Relaxed surfaces of SiGe3S8 (Cc)

Miller indices refer to the conventional cell with roughly a = 9.8 Å, b = 9.8 Å, c = 12.3 Å, beta = 101.7°. A slab's termination, or an adsorbate's site, needn't be the most stable one. Unless it was free, the lattice is the bulk crystal's, which may come from another functional.

A (001) slab (6 Ge, 16 S and 2 Si atoms), relaxed in r2SCAN+rVV10 with the first 8 atoms held:
24
Lattice="6.9323 0 0 -0.0001 6.9323 0 0 0 25.2007" pbc="T T F"
Ge 1.737 0.853 10.781
Ge 1.736 4.384 10.772
S 1.679 2.622 12.136
S 1.716 6.081 12.216
S 5.19 0.845 12.985
S 5.193 4.391 13.044
Si 5.189 6.108 14.345
Ge 5.19 2.595 14.393
S 1.745 6.09 6.956
S 5.293 6.092 7.016
Si 0.077 6.088 8.314
Ge 3.496 6.088 8.363
S 6.879 0.929 9.474
S 6.877 4.31 9.467
S 3.603 0.986 9.599
S 3.604 4.253 9.591
S 0.031 5.976 15.506
S 3.416 5.974 15.506
S 0.083 2.705 15.645
S 3.361 2.702 15.64
Ge 3.49 0.831 16.811
Ge 6.889 0.831 16.812
S 1.724 0.761 18.167
S 5.189 0.795 18.255

A (010) slab (18 Ge, 48 S and 6 Si atoms), relaxed in r2SCAN+rVV10:
72
Lattice="9.8037 0 0 -2.5394 12.0697 0 0 0 27.4481" pbc="T T F"
S 5.74 2.36 6.713
S 2.386 3.381 7.093
Ge 7.236 10.953 7.24
S 4.626 0.705 7.316
S 3.572 5.053 7.496
Ge -0.096 9.056 7.78
S 7.452 8.835 7.991
S 0.519 6.79 8.236
S 3.201 8.814 8.168
S 5.311 11.673 8.211
Si 3.178 1.852 8.405
Ge 5.299 3.907 8.352
S 9.105 2.992 9.154
S 6.681 5.436 9.211
S 1.789 0.469 9.298
Si 1.958 7.669 9.479
Ge 4.266 10.237 9.503
S 4.315 2.743 9.944
S 0.536 8.923 10.537
Ge 0.504 1.812 10.584
Ge 7.964 4.232 10.586
S 2.965 11.632 10.691
S 3.065 6.381 10.772
S 5.644 9.11 10.831
S 1.871 3.11 11.74
S 9.127 0.395 11.839
S -0.693 5.697 11.819
Ge 1.75 10.246 11.893
S 6.694 3.031 11.963
Ge 4.235 7.861 11.98
Ge 0.498 4.26 13.046
Si 8.008 1.771 13.051
S -1.845 8.912 13.051
S 0.45 11.617 13.087
S 5.493 6.503 13.243
S 2.871 8.986 13.331
S 4.14 2.951 14.117
S 6.763 0.468 14.205
S -0.576 2.877 14.397
S 1.72 5.582 14.361
Si 6.738 7.806 14.397
Ge -0.772 10.295 14.403
Ge 5.504 1.826 15.468
S 5.424 9.066 15.485
Ge 3.02 4.211 15.555
S 7.858 6.429 15.609
S -1.963 11.732 15.629
S 0.602 9.145 15.708
S 6.914 3.075 16.617
S 4.334 0.347 16.676
S 4.234 5.598 16.757
S 1.806 2.888 16.911
Ge -0.766 7.846 16.864
Ge 6.695 10.267 16.862
S 3.045 8.778 17.504
Ge 5.536 4.202 17.945
Si 3.228 1.634 17.97
S 0.519 6.504 18.15
S 5.411 11.471 18.237
S 7.835 9.027 18.294
Si 1.908 7.887 19.043
Ge 4.029 9.942 19.096
S 1.788 0.755 19.212
S 6.58 5.638 19.237
S 4.471 2.78 19.28
S 8.722 2.8 19.458
Ge 1.174 3.021 19.668
S 2.303 11.088 19.952
S 3.356 6.739 20.132
Ge 8.506 4.918 20.208
S 1.116 9.416 20.355
S 4.47 8.395 20.735

A (112) slab (18 Ge, 48 S and 6 Si atoms), relaxed in r2SCAN+rVV10 with the first 36 atoms held:
72
Lattice="6.9323 0 0 -1.7954 19.7717 0 0 0 29.028" pbc="T T F"
S 0.845 1.632 11.622
S 4.391 1.666 11.671
Ge -0.943 17.303 12.001
Ge 2.589 17.297 11.994
S -0.808 15.102 12.2
S 2.455 15.097 12.194
S 5.974 4.578 12.539
S 2.704 4.697 12.59
Ge 2.595 2.492 12.738
Si 6.108 2.463 12.7
S 0.827 18.176 13.038
S 4.285 18.195 13.125
S 4.292 9.469 13.202
Si 4.292 11.621 13.26
Ge 0.839 5.315 13.61
S 0.781 7.543 13.614
S -0.869 12.439 14.105
S 2.518 12.438 14.1
S 5.976 1.773 14.706
S 2.704 1.796 14.836
S 4.295 6.696 15.414
Ge 4.292 8.942 15.386
Ge 0.839 2.627 15.693
S 0.818 4.852 15.789
S -0.951 15.913 15.854
S 2.596 15.947 15.903
Ge -0.943 11.812 16.233
Ge 2.589 11.807 16.225
S -0.808 9.611 16.432
S 2.455 9.606 16.426
S 4.178 18.859 16.77
S 0.909 18.978 16.822
Si 4.313 16.744 16.931
Ge 0.8 16.773 16.97
S 0.827 12.685 17.27
S 4.285 12.705 17.356
S 4.298 17.592 6.998
S 0.808 7.455 7.316
S 4.364 7.493 7.36
S 5.931 10.332 8.395
S 2.639 10.476 8.419
Ge 2.557 8.237 8.479
Si 6.079 8.198 8.456
S 4.295 14.876 9.003
Si 4.293 17.042 8.957
Ge 0.798 10.889 9.549
S -0.888 17.909 9.865
S 2.536 17.905 9.858
S 5.948 7.364 10.409
S 2.682 7.39 10.521
S 4.297 12.179 11.201
Ge 4.292 14.434 11.161
Ge 0.816 8.128 11.463
S 0.818 10.356 11.682
S 4.301 3.988 17.246
Si 4.296 6.12 17.48
S 0.778 2.048 17.829
Ge -0.958 19.581 17.848
S 2.524 6.856 18.4
S 6.068 6.858 18.401
S 4.194 16.066 18.938
S 0.894 16.09 19.076
Ge 4.299 3.334 19.366
Ge -0.962 16.928 20.026
S -0.984 19.186 20.008
S 2.483 3.813 20.53
S 6.107 3.816 20.54
Ge 2.599 6.041 20.464
Ge 5.993 6.044 20.465
S 0.83 6.823 21.578
S 4.295 6.839 21.666
S -1.009 16.274 22.038

A (11-2) slab (18 Ge, 48 S and 6 Si atoms), relaxed in r2SCAN+rVV10 with the first 32 atoms held:
72
Lattice="6.9323 0 0 -1.7958 17.0686 0 0 0 29.6828" pbc="T T F"
Ge 0.838 15.263 11.852
S 2.613 0.415 12.031
S 0.987 5.344 12.131
S 4.25 5.338 12.137
S 2.704 14.331 12.595
S 6.087 2.158 12.687
S -0.959 14.295 12.72
Ge 6.088 4.392 12.929
S -0.852 10.765 13.846
S 2.622 10.682 13.877
Ge 2.634 0.606 14.25
S 2.576 2.815 14.544
S 0.926 7.575 14.527
S 4.313 7.57 14.529
Si -0.824 14.726 14.797
Ge 2.595 14.761 14.764
Ge 0.852 9.765 14.875
Ge 4.384 9.758 14.882
S 6.09 4.708 15.153
S -0.956 16.805 15.224
S 2.704 16.931 15.184
Si 6.087 6.842 15.447
S 4.391 13.809 15.72
S 0.844 13.765 15.759
Ge 2.634 3.096 16.754
S 2.613 5.317 16.933
S 0.987 10.245 17.033
S 4.25 10.24 17.039
S 4.5 2.164 17.497
S 0.837 2.128 17.622
S 6.087 7.06 17.589
Ge -0.845 9.294 17.831
Ge 0.84 10.427 6.985
S 0.792 12.624 7.137
S 2.719 9.45 7.562
S -0.922 9.343 7.751
S 2.624 5.703 8.982
S 6.084 5.782 8.961
Ge 0.852 12.775 9.377
S 0.919 2.583 9.61
S 4.329 2.577 9.611
S 0.763 14.972 9.644
Si -0.783 9.775 9.847
Ge 2.637 9.828 9.78
Ge 0.862 4.763 9.981
Ge 4.38 4.756 9.985
S 2.758 12.003 10.197
S -0.928 11.841 10.313
S 4.306 16.84 10.315
Si 6.092 1.799 10.574
S 4.423 8.832 10.724
S 0.901 8.803 10.758
S -0.867 15.723 18.897
S 2.608 15.653 18.916
Ge 2.62 5.671 19.134
S 2.574 7.776 19.442
S 0.924 12.503 19.456
S 4.289 12.494 19.462
Si 0.968 2.64 19.693
Ge 4.394 2.697 19.661
Ge 0.84 14.681 19.869
Ge 4.368 14.671 19.875
S -0.846 9.6 20.043
S 0.839 4.709 20.125
S 4.476 4.857 20.105
Si -0.856 11.714 20.31
S 2.642 1.675 20.648
S 6.182 1.716 20.616
S 0.953 15.098 22.073
S 4.257 15.089 22.079
S -0.854 11.827 22.459
Ge -0.857 14.027 22.704
